Relaxed point defects in GeSiS3 (P21/c)

Each is one defect in a periodic cell, named by the atoms that it adds and removes. Nearby atoms may have rearranged, and its site needn't be the most stable one. Unless it was free, the lattice is the bulk crystal's, which may come from another functional.

One S vacancy (Ge12S35Si12), loosely relaxed in r2SCAN+rVV10:
59
Lattice="0 10.4913 0 -8.7871 0 6.5432 3.5655 0 12.4372" pbc="T T T"
S -0.397 3.574 0.681
Ge -1.169 5.747 1.499
Ge 0.412 0.424 1.764
S -0.31 8.714 2.444
Si -2.908 3.117 3.466
S -2.337 5.174 3.794
S -1.326 1.823 3.961
Ge -2.421 10.207 4.436
S -4.71 2.646 4.536
Ge -0.23 5.171 5.051
S -4.833 7.732 5.132
S -0.456 9.776 5.754
Si 0.257 7.701 5.909
S -7.149 10.19 6.116
Si -6.55 8.149 6.348
Si -3.96 2.343 6.523
S -3.472 0.268 6.677
S -2.273 3.426 7.088
S 1.367 2.727 7.51
S -5.702 2.757 7.7
Ge -3.087 5.551 7.803
Ge -1.347 0.22 7.885
S 1.141 7.837 7.923
S -5.655 8.038 8.295
S -2.192 8.653 8.806
S -1.021 5.452 9.058
Si -0.487 7.507 9.253
S -7.928 5.585 9.389
Si 2.241 2.908 9.462
Si -7.358 7.65 9.514
Si -4.851 2.842 9.67
S -4.279 4.897 9.931
S -3.16 1.689 10.104
S 0.545 2.539 10.716
S -6.572 2.453 10.879
Ge -3.891 10.031 10.922
S 0.429 7.728 11.19
Ge -2.238 4.745 11.253
S -6.583 7.875 11.47
S -2.961 6.942 11.975
S -1.846 10.166 12.204
Si -1.28 8.116 12.427
Si 1.456 2.455 12.667
Si -5.696 2.341 12.841
S 1.934 0.381 12.918
S -5.114 0.305 13.098
S -4.023 3.525 13.301
S -0.191 3.034 13.91
Ge -4.758 5.712 14.086
Ge -3.071 0.44 14.372
S -0.417 7.968 14.387
S -3.822 8.762 15.16
S -2.708 5.551 15.357
Si -2.137 7.59 15.608
S -5.971 4.953 16.246
S -4.86 1.744 16.485
Ge -5.629 10.084 17.276
Ge -3.93 4.779 17.534
S -4.654 6.949 18.364

One S vacancy (Ge12S35Si12, charge +1, atomic moments summing to 0.6 μB), loosely relaxed in r2SCAN+rVV10:
59
Lattice="0 10.4913 0 -8.7871 0 6.5432 3.5655 0 12.4372" pbc="T T T"
S -0.339 3.648 0.689
Ge -0.679 5.779 1.646
Ge 0.456 0.446 1.768
S -0.489 8.809 2.469
Si -2.98 2.977 3.293
S -2.366 5.024 3.504
S -1.343 1.779 3.842
S -4.725 2.641 4.49
Ge -2.172 10.095 4.555
Ge -0.725 4.778 5.245
S -4.943 7.604 5.206
S -1.5 6.973 5.83
S -0.097 10.086 5.82
Si 0.288 8.018 6.153
S -7.112 10.127 6.169
Si -3.895 2.422 6.448
Si -6.684 8.044 6.367
S -3.351 0.374 6.722
S -2.234 3.633 6.99
S 1.389 2.697 7.458
S -5.605 2.845 7.661
Ge -3.063 5.801 7.907
Ge -1.301 0.428 8.02
S 1.278 7.951 8.061
S -5.959 7.633 8.347
S -2.083 8.792 8.852
S -0.993 5.571 9.116
Si -0.404 7.609 9.349
Si 2.281 2.901 9.399
Si -7.795 7.377 9.404
Si -4.776 2.885 9.652
S -4.258 4.925 10.017
S -3.09 1.72 10.099
S 0.591 2.585 10.671
S -6.519 2.444 10.811
Ge -3.852 10.035 10.896
Ge -2.203 4.797 11.28
S 0.472 7.774 11.301
S -6.994 7.17 11.393
S -2.945 6.995 12.001
S -1.841 10.197 12.221
Si -1.268 8.159 12.499
Si 1.479 2.509 12.62
Si -5.671 2.317 12.786
S 2.02 0.463 12.876
S -5.105 0.278 13.063
S -4.003 3.489 13.29
S -0.268 2.887 13.778
Ge -4.746 5.689 14.001
Ge -3.08 0.444 14.378
S -0.428 8.035 14.476
S -3.845 8.773 15.202
S -2.716 5.553 15.3
Si -2.17 7.589 15.639
S -5.976 4.951 16.155
S -4.815 1.763 16.477
Ge -5.588 10.105 17.27
Ge -3.948 4.778 17.436
S -4.837 6.915 18.323

F in place of one S atom (FGe12S35Si12, charge +1), loosely relaxed in r2SCAN+rVV10:
60
Lattice="0 10.4913 0 -8.7871 0 6.5432 3.5655 0 12.4372" pbc="T T T"
S -0.485 3.545 0.621
Ge -1.132 5.773 1.404
Ge 0.464 0.348 1.709
S -0.344 8.683 2.516
Si -3.157 3.088 3.304
S -2.533 5.082 3.682
S -1.399 1.981 3.839
S -4.829 2.495 4.489
Ge -2.168 10.224 4.578
Ge -0.673 4.206 4.885
S -4.854 7.707 5.178
F -0.704 7.193 5.898
S -0.145 10.22 5.876
S -7.16 10.137 6.128
Si 0.508 8.229 6.168
Si -6.577 8.085 6.39
Si -3.984 2.362 6.458
S -3.393 0.32 6.703
S -2.306 3.524 6.988
S 1.381 2.741 7.46
S -5.695 2.765 7.663
Ge -3.079 5.713 7.813
Ge -1.394 0.463 8.102
S 1.297 8.083 8.136
S -5.732 7.982 8.359
S -2.124 8.762 8.8
S -0.978 5.568 9.01
S -7.981 5.473 9.307
Si -0.439 7.615 9.314
Si 2.229 2.875 9.431
Si -4.83 2.868 9.625
Si -7.455 7.515 9.554
S -4.251 4.925 9.885
S -3.153 1.699 10.098
S 0.518 2.45 10.64
S -6.541 2.45 10.839
Ge -3.902 10.012 10.934
Ge -2.206 4.79 11.222
S 0.426 7.728 11.274
S -6.605 7.734 11.523
S -2.966 6.954 11.991
S -1.861 10.174 12.218
Si -1.295 8.131 12.485
Si 1.403 2.38 12.603
Si -5.674 2.342 12.808
S 1.936 0.329 12.912
S -5.118 0.298 13.079
S -4.004 3.527 13.264
S -0.352 2.848 13.77
Ge -4.759 5.696 14.088
Ge -3.087 0.428 14.388
S -0.441 8.005 14.45
S -3.845 8.754 15.185
S -2.721 5.54 15.374
Si -2.162 7.582 15.651
S -6.001 4.92 16.233
S -4.878 1.704 16.455
Ge -5.644 10.037 17.256
Ge -3.977 4.737 17.534
S -4.697 6.927 18.34

F in place of one S atom (FGe12S35Si12, charge -1), loosely relaxed in r2SCAN+rVV10:
60
Lattice="0 10.4913 0 -8.7871 0 6.5432 3.5655 0 12.4372" pbc="T T T"
S -0.397 3.569 0.681
Ge -1.136 5.763 1.512
Ge 0.402 0.391 1.78
S -0.313 8.688 2.398
Si -2.883 3.128 3.466
S -2.25 5.16 3.775
S -1.332 1.797 3.956
Ge -2.441 10.192 4.426
S -4.699 2.714 4.546
Ge -0.06 5.153 4.921
S -4.824 7.733 5.134
S -0.457 9.724 5.66
Si -0.045 7.531 5.883
S -7.152 10.208 6.097
Si -6.539 8.171 6.346
Si -3.948 2.373 6.53
F -1.617 7.177 6.469
S -3.484 0.29 6.66
S -2.275 3.474 7.084
S 1.36 2.736 7.52
S -5.689 2.769 7.718
Ge -1.308 0.211 7.771
Ge -3.171 5.564 7.841
S 1.04 7.731 7.832
S -5.646 8.116 8.288
S -2.186 8.778 8.934
S -1.121 5.482 9.122
S -7.835 5.604 9.286
Si -0.518 7.527 9.252
Si 2.234 2.928 9.468
Si -7.324 7.688 9.548
Si -4.843 2.822 9.7
S -4.323 4.869 10.03
S -3.146 1.675 10.098
S 0.54 2.552 10.722
S -6.564 2.383 10.888
Ge -3.87 10.002 10.916
S 0.429 7.724 11.184
Ge -2.251 4.75 11.269
S -6.622 7.938 11.474
S -2.964 6.958 11.994
S -1.839 10.165 12.243
Si -1.268 8.113 12.438
Si 1.454 2.458 12.672
S 1.931 0.381 12.91
Si -5.703 2.323 12.859
S -5.108 0.297 13.135
S -4.046 3.518 13.337
S -0.19 3.017 13.919
Ge -4.765 5.724 14.075
Ge -3.062 0.439 14.38
S -0.4 7.934 14.391
S -3.805 8.759 15.162
S -2.715 5.551 15.357
Si -2.126 7.584 15.614
S -5.981 4.973 16.256
S -4.87 1.771 16.507
Ge -5.634 10.107 17.275
Ge -3.935 4.797 17.537
S -4.64 6.974 18.342

F in place of one S atom (FGe12S35Si12, atomic moments summing to 0.4 μB), loosely relaxed in r2SCAN+rVV10:
60
Lattice="0 10.4913 0 -8.7871 0 6.5432 3.5655 0 12.4372" pbc="T T T"
S -0.618 3.651 0.707
Ge 0.456 0.455 1.722
S -0.309 8.779 2.511
F 0.756 6.046 2.853
Si -3.112 2.833 3.292
S -2.591 4.909 3.496
S -1.401 1.733 3.835
S -4.815 2.445 4.528
Ge -2.121 10.031 4.577
Ge -0.715 4.659 4.985
S -4.849 7.709 5.189
S -1.269 6.919 5.711
S -0.101 10.118 5.893
S -7.084 10.176 6.143
Si 0.442 8.063 6.158
Si -6.593 8.105 6.368
Si -3.895 2.377 6.455
S -3.337 0.343 6.758
S -2.206 3.607 6.889
S 1.4 2.762 7.461
S -5.587 2.844 7.677
Ge -2.968 5.788 7.846
Ge -1.297 0.413 8.054
S 1.332 7.995 8.113
S -5.749 7.829 8.332
S -2.071 8.747 8.83
S -0.922 5.555 9.108
Si -0.375 7.608 9.339
Si 2.254 2.885 9.437
Si -7.47 7.564 9.547
Si -4.754 2.908 9.657
S -4.17 4.937 9.963
S -3.1 1.711 10.129
S 0.536 2.453 10.637
S -6.501 2.513 10.829
Ge -3.872 10.038 10.928
Ge -2.12 4.788 11.286
S 0.487 7.845 11.28
S -6.624 7.629 11.506
S -2.892 6.962 12.015
S -1.844 10.192 12.229
Si -1.247 8.163 12.503
Si 1.408 2.34 12.605
Si -5.66 2.362 12.803
S 1.998 0.297 12.861
S -5.113 0.31 13.066
S -3.986 3.518 13.312
Ge 1.531 5.576 13.6
S -0.38 2.55 13.795
Ge -4.733 5.692 14.101
Ge -3.083 0.451 14.385
S -0.407 8.052 14.48
S -3.812 8.767 15.166
S -2.71 5.552 15.403
Si -2.141 7.594 15.658
S -5.997 4.94 16.237
S -4.846 1.736 16.464
Ge -5.558 10.037 17.265
Ge -4.005 4.834 17.602
S -4.728 7.01 18.314

F in place of one S atom (FGe12S35Si12, charge +1), relaxed in HSE06:
60
Lattice="0 10.4913 0 -8.7871 0 6.5432 3.5655 0 12.4372" pbc="T T T"
S -0.478 3.556 0.627
Ge -1.129 5.78 1.402
Ge 0.458 0.352 1.701
S -0.353 8.7 2.51
S 0.788 5.491 2.761
Si -3.15 3.073 3.297
S -2.512 5.047 3.675
S -1.403 1.973 3.827
S -4.815 2.504 4.493
Ge -2.166 10.222 4.581
Ge -0.679 4.168 4.89
S -4.888 7.731 5.172
F -0.708 7.192 5.899
S -0.168 10.208 5.893
S -7.181 10.126 6.134
Si 0.496 8.225 6.17
Si -3.968 2.364 6.449
Si -6.604 8.083 6.394
S -3.369 0.333 6.703
S -2.302 3.536 6.978
S 1.416 2.725 7.463
S -5.666 2.744 7.668
Ge -3.074 5.715 7.828
Ge -1.395 0.468 8.111
S 1.27 8.061 8.135
S -5.754 7.97 8.35
S -2.135 8.775 8.812
S -0.999 5.584 9.031
Si -0.46 7.626 9.323
Si 2.257 2.866 9.429
Si -7.475 7.523 9.545
Si -4.801 2.862 9.62
S -4.232 4.911 9.881
S -3.14 1.682 10.1
S 0.548 2.474 10.642
S -6.507 2.48 10.841
Ge -3.901 10.006 10.94
Ge -2.206 4.783 11.222
S 0.398 7.745 11.274
S -6.63 7.748 11.509
S -2.976 6.939 11.989
S -1.883 10.157 12.233
Si -1.318 8.12 12.49
Si 1.423 2.387 12.599
Si -5.646 2.357 12.802
S 1.953 0.341 12.899
S -5.095 0.319 13.065
S -3.99 3.55 13.257
S -0.33 2.818 13.768
Ge -4.754 5.708 14.087
Ge -3.088 0.44 14.386
S -0.47 7.982 14.447
S -3.855 8.777 15.187
S -2.743 5.557 15.392
Si -2.188 7.594 15.652
S -5.973 4.905 16.218
S -4.869 1.686 16.459
Ge -5.646 10.03 17.261
Ge -3.973 4.73 17.535
S -4.707 6.912 18.339

F in place of one S atom (FGe12S35Si12, atomic moments summing to 0.4 μB), loosely relaxed in HSE06:
60
Lattice="0 10.4913 0 -8.7871 0 6.5432 3.5655 0 12.4372" pbc="T T T"
S -0.534 3.511 0.667
Ge -1.294 5.665 1.495
Ge 0.337 0.421 1.766
S -0.412 8.726 2.537
S 0.774 5.507 2.714
Si -3.085 2.928 3.326
S -2.451 4.935 3.652
S -1.452 1.701 3.816
S -4.809 2.555 4.531
Ge -2.216 10.056 4.591
Ge -0.334 4.515 4.756
S -4.909 7.748 5.194
S -0.157 10.266 5.874
F -0.831 7.357 6.01
Si 0.457 8.293 6.215
S -7.199 10.164 6.168
Si -6.631 8.125 6.404
Si -3.952 2.358 6.479
S -3.411 0.311 6.728
S -2.251 3.467 6.973
S 1.415 2.75 7.479
S -5.663 2.742 7.696
Ge -3.007 5.604 7.741
Ge -1.416 0.515 8.061
S 1.267 8.085 8.163
S -5.788 7.985 8.368
S -2.12 8.806 8.848
S -0.977 5.589 9.033
Si -0.461 7.635 9.343
Si 2.257 2.875 9.442
Si -7.524 7.563 9.545
Si -4.783 2.878 9.636
S -4.2 4.924 9.863
S -3.135 1.684 10.126
S 0.535 2.488 10.64
S -6.495 2.534 10.859
Ge -3.872 10.001 10.928
Ge -2.181 4.815 11.192
S 0.394 7.725 11.302
S -6.71 7.716 11.527
S -2.979 6.949 12.004
S -1.878 10.159 12.252
Si -1.321 8.122 12.509
Si 1.367 2.352 12.612
Si -5.649 2.371 12.818
S 1.911 0.306 12.865
S -5.1 0.33 13.068
S -3.989 3.553 13.285
S -0.357 2.784 13.795
Ge -4.771 5.698 14.106
Ge -3.105 0.469 14.398
S -0.474 7.972 14.467
S -3.848 8.791 15.184
S -2.758 5.565 15.417
Si -2.196 7.602 15.674
S -5.975 4.917 16.245
S -4.874 1.694 16.477
Ge -5.624 10.017 17.269
Ge -3.97 4.793 17.57
S -4.725 6.958 18.342

F in place of one S atom (FGe12S35Si12, charge -1), loosely relaxed in HSE06:
60
Lattice="0 10.4913 0 -8.7871 0 6.5432 3.5655 0 12.4372" pbc="T T T"
S -0.393 3.588 0.683
Ge -1.14 5.77 1.516
Ge 0.407 0.394 1.769
S -0.325 8.704 2.398
Si -2.861 3.106 3.466
S -2.229 5.129 3.756
S -1.318 1.775 3.944
Ge -2.432 10.186 4.426
S -4.671 2.73 4.556
Ge -0.058 5.166 4.903
S -4.862 7.754 5.121
S -0.469 9.706 5.673
Si -0.07 7.518 5.89
S -7.168 10.196 6.102
Si -6.567 8.164 6.346
Si -3.924 2.384 6.53
F -1.629 7.165 6.468
S -3.464 0.306 6.644
S -2.26 3.486 7.09
S 1.388 2.714 7.528
S -5.659 2.741 7.73
Ge -1.31 0.228 7.763
Ge -3.172 5.564 7.85
S 1.005 7.734 7.827
S -5.68 8.088 8.28
S -2.181 8.801 8.932
S -1.144 5.498 9.138
S -7.847 5.63 9.276
Si -0.537 7.536 9.257
Si 2.257 2.919 9.469
Si -7.347 7.706 9.559
Si -4.815 2.815 9.702
S -4.312 4.859 10.022
S -3.131 1.659 10.102
S 0.569 2.58 10.729
S -6.532 2.405 10.898
Ge -3.867 9.993 10.915
S 0.4 7.739 11.182
Ge -2.259 4.744 11.267
S -6.655 7.969 11.479
S -2.976 6.945 11.996
S -1.858 10.148 12.253
Si -1.291 8.102 12.441
Si 1.476 2.464 12.671
S 1.952 0.395 12.903
Si -5.679 2.323 12.863
S -5.084 0.303 13.123
S -4.042 3.535 13.337
S -0.162 2.996 13.927
Ge -4.768 5.732 14.077
Ge -3.063 0.444 14.378
S -0.427 7.912 14.386
S -3.815 8.776 15.166
S -2.74 5.562 15.366
Si -2.151 7.59 15.608
S -5.961 4.959 16.243
S -4.863 1.752 16.509
Ge -5.633 10.099 17.282
Ge -3.935 4.787 17.532
S -4.65 6.954 18.342
